Relaxed surfaces of MgCrO4 (Cmcm)

Miller indices refer to the conventional cell with roughly a = 5.5 Å, b = 8.3 Å, c = 6.2 Å. A slab's termination, or an adsorbate's site, needn't be the most stable one. Unless it was free, the lattice is the bulk crystal's, which may come from another functional.

A (011) slab with H2O added as an adsorbate (6 Cr, 2 H, 6 Mg and 25 O atoms), relaxed in r2SCAN with the first 19 atoms held:
39
Lattice="5.4852 0 0 0 10.4586 0 0 0 21.6128" pbc="T T F"
O 0 4.759 5.79
O 0 10.279 5.913
O 1.329 2.212 5.996
O 4.156 2.212 5.996
Cr 0 1.392 6.471
Mg 2.743 3.183 7.031
Mg 0 8.744 7.103
Cr 0 5.168 7.298
O 0 6.816 7.368
O 1.402 4.535 8.012
O 4.084 4.535 8.012
O 0 1.355 8.099
O 1.372 9.324 8.426
O 4.113 9.324 8.426
O 2.743 1.789 8.506
O 2.743 7.023 8.57
Cr 2.743 8.565 9.014
Mg 0 0 9.556
Mg 2.743 5.229 9.556
Cr 2.745 1.887 10.104
O 2.739 3.433 10.55
O 2.741 8.687 10.606
O 1.377 1.129 10.705
O 4.117 1.138 10.705
O 1.398 5.959 11.037
O 4.078 5.96 11.04
O 5.481 9.033 10.98
O 5.48 3.667 11.263
Cr 5.481 5.241 11.645
Mg 2.735 7.273 12.037
Mg 0.012 1.748 12.063
Cr 5.478 8.979 12.607
O 4.157 8.15 13.104
O 1.32 8.16 13.106
O 5.47 0.076 13.165
O 5.484 5.342 13.235
O 0.13 2.728 13.817
H 0.079 3.704 13.885
H 0.058 2.318 14.68

A (011) slab with NH3 added as an adsorbate (6 Cr, 3 H, 6 Mg, 1 N and 24 O atoms), relaxed in r2SCAN with the first 19 atoms held:
40
Lattice="5.4852 0 0 0 10.4586 0 0 0 21.6128" pbc="T T F"
O 0 4.759 5.79
O 0 10.279 5.913
O 1.329 2.212 5.996
O 4.156 2.212 5.996
Cr 0 1.392 6.471
Mg 2.743 3.183 7.031
Mg 0 8.744 7.103
Cr 0 5.168 7.298
O 0 6.816 7.368
O 1.402 4.535 8.012
O 4.084 4.535 8.012
O 0 1.355 8.099
O 1.372 9.324 8.426
O 4.113 9.324 8.426
O 2.743 1.789 8.506
O 2.743 7.023 8.57
Cr 2.743 8.565 9.014
Mg 0 0 9.556
Mg 2.743 5.229 9.556
Cr 2.721 1.883 10.102
O 2.772 3.426 10.562
O 2.756 8.687 10.606
O 4.066 1.081 10.696
O 1.332 1.17 10.704
O 4.121 5.951 11.041
O 0.036 9.041 10.984
O 1.448 5.961 11.062
O 0.059 3.661 11.322
Cr 0.04 5.248 11.672
Mg 2.803 7.276 12.038
Mg 5.368 1.755 12.057
Cr 0.059 8.995 12.61
O 1.367 8.146 13.101
O 4.202 8.203 13.115
O 0.108 0.097 13.164
O 0.018 5.389 13.248
H 3.381 2.844 13.506
N 4.346 2.635 13.739
H 4.749 3.521 14.037
H 4.334 1.996 14.526

A (011) slab (6 Cr, 6 Mg and 24 O atoms), relaxed in r2SCAN with the first 19 atoms held:
36
Lattice="5.4852 0 0 0 10.4586 0 0 0 21.6128" pbc="T T F"
O 0 4.759 5.79
O 0 10.279 5.913
O 1.329 2.212 5.996
O 4.156 2.212 5.996
Cr 0 1.392 6.471
Mg 2.743 3.183 7.031
Mg 0 8.744 7.103
Cr 0 5.168 7.298
O 0 6.816 7.368
O 1.402 4.535 8.012
O 4.084 4.535 8.012
O 0 1.355 8.099
O 1.372 9.324 8.426
O 4.113 9.324 8.426
O 2.743 1.789 8.506
O 2.743 7.023 8.57
Cr 2.743 8.565 9.014
Mg 0 0 9.556
Mg 2.743 5.229 9.556
Cr 2.743 1.893 10.099
O 2.743 3.436 10.542
O 2.743 8.669 10.607
O 1.372 1.135 10.687
O 4.113 1.134 10.687
O 0.002 9.103 11.013
O 1.402 5.923 11.103
O 4.083 5.922 11.102
O 0 3.642 11.748
Cr 0 5.29 11.818
Mg 0 1.714 12.012
Mg 2.743 7.274 12.083
Cr 0.001 9.066 12.641
O 1.329 8.244 13.117
O 4.156 8.247 13.115
O 0.003 0.179 13.2
O 5.484 5.698 13.326

A (011) slab (6 Cr, 6 Mg and 24 O atoms), relaxed in HSE06+D4 with the first 19 atoms held:
36
Lattice="5.4852 0 0 0 10.4586 0 0 0 21.6128" pbc="T T F"
O 0 4.759 5.79
O 0 10.279 5.913
O 1.329 2.212 5.996
O 4.156 2.212 5.996
Cr 0 1.392 6.471
Mg 2.743 3.183 7.031
Mg 0 8.744 7.103
Cr 0 5.168 7.298
O 0 6.816 7.368
O 1.402 4.535 8.012
O 4.084 4.535 8.012
O 0 1.355 8.099
O 1.372 9.324 8.426
O 4.113 9.324 8.426
O 2.743 1.789 8.506
O 2.743 7.023 8.57
Cr 2.743 8.565 9.014
Mg 0 0 9.556
Mg 2.743 5.229 9.556
Cr 2.743 1.894 10.081
O 2.743 3.419 10.517
O 2.743 8.668 10.586
O 1.381 1.144 10.666
O 4.104 1.144 10.666
O 0 9.102 11.002
O 1.393 5.918 11.095
O 4.092 5.918 11.095
O 0 3.653 11.718
Cr 0 5.285 11.795
Mg 0 1.723 11.978
Mg 2.743 7.281 12.064
Cr 0 9.072 12.612
O 1.318 8.261 13.082
O 4.167 8.261 13.082
O 0 0.176 13.155
O 0 5.678 13.288

A (011) slab with H2O added as an adsorbate (6 Cr, 2 H, 6 Mg and 25 O atoms), relaxed in HSE06+D4 with the first 19 atoms held:
39
Lattice="5.4852 0 0 0 10.4586 0 0 0 21.6128" pbc="T T F"
O 0 4.759 5.79
O 0 10.279 5.913
O 1.329 2.212 5.996
O 4.156 2.212 5.996
Cr 0 1.392 6.471
Mg 2.743 3.183 7.031
Mg 0 8.744 7.103
Cr 0 5.168 7.298
O 0 6.816 7.368
O 1.402 4.535 8.012
O 4.084 4.535 8.012
O 0 1.355 8.099
O 1.372 9.324 8.426
O 4.113 9.324 8.426
O 2.743 1.789 8.506
O 2.743 7.023 8.57
Cr 2.743 8.565 9.014
Mg 0 0 9.556
Mg 2.743 5.229 9.556
Cr 2.745 1.888 10.086
O 2.74 3.416 10.526
O 2.741 8.685 10.585
O 1.387 1.138 10.684
O 4.107 1.148 10.685
O 1.39 5.953 11.031
O 4.086 5.954 11.034
O 5.481 9.032 10.97
O 5.48 3.684 11.245
Cr 5.481 5.239 11.626
Mg 0.013 1.75 12.031
Mg 2.735 7.277 12.02
Cr 5.478 8.983 12.579
O 5.47 0.069 13.125
O 1.31 8.173 13.073
O 4.166 8.164 13.071
O 5.484 5.33 13.199
O 0.132 2.724 13.786
H 0.08 3.698 13.853
H 0.062 2.314 14.647

A (011) slab with NH3 added as an adsorbate (6 Cr, 3 H, 6 Mg, 1 N and 24 O atoms), relaxed in HSE06+D4 with the first 19 atoms held:
40
Lattice="5.4852 0 0 0 10.4586 0 0 0 21.6128" pbc="T T F"
O 0 4.759 5.79
O 0 10.279 5.913
O 1.329 2.212 5.996
O 4.156 2.212 5.996
Cr 0 1.392 6.471
Mg 2.743 3.183 7.031
Mg 0 8.744 7.103
Cr 0 5.168 7.298
O 0 6.816 7.368
O 1.402 4.535 8.012
O 4.084 4.535 8.012
O 0 1.355 8.099
O 1.372 9.324 8.426
O 4.113 9.324 8.426
O 2.743 1.789 8.506
O 2.743 7.023 8.57
Cr 2.743 8.565 9.014
Mg 0 0 9.556
Mg 2.743 5.229 9.556
Cr 2.721 1.883 10.084
O 2.772 3.409 10.537
O 2.756 8.686 10.585
O 4.057 1.09 10.674
O 1.342 1.179 10.682
O 4.129 5.946 11.036
O 0.037 9.042 10.976
O 1.441 5.955 11.055
O 0.059 3.677 11.303
Cr 0.041 5.246 11.653
Mg 5.368 1.759 12.024
Mg 2.803 7.281 12.021
Cr 0.059 9.001 12.584
O 0.106 0.093 13.124
O 1.359 8.163 13.069
O 4.212 8.217 13.083
O 0.02 5.379 13.212
H 3.37 2.809 13.473
N 4.34 2.625 13.701
H 4.727 3.52 13.993
H 4.349 1.987 14.487
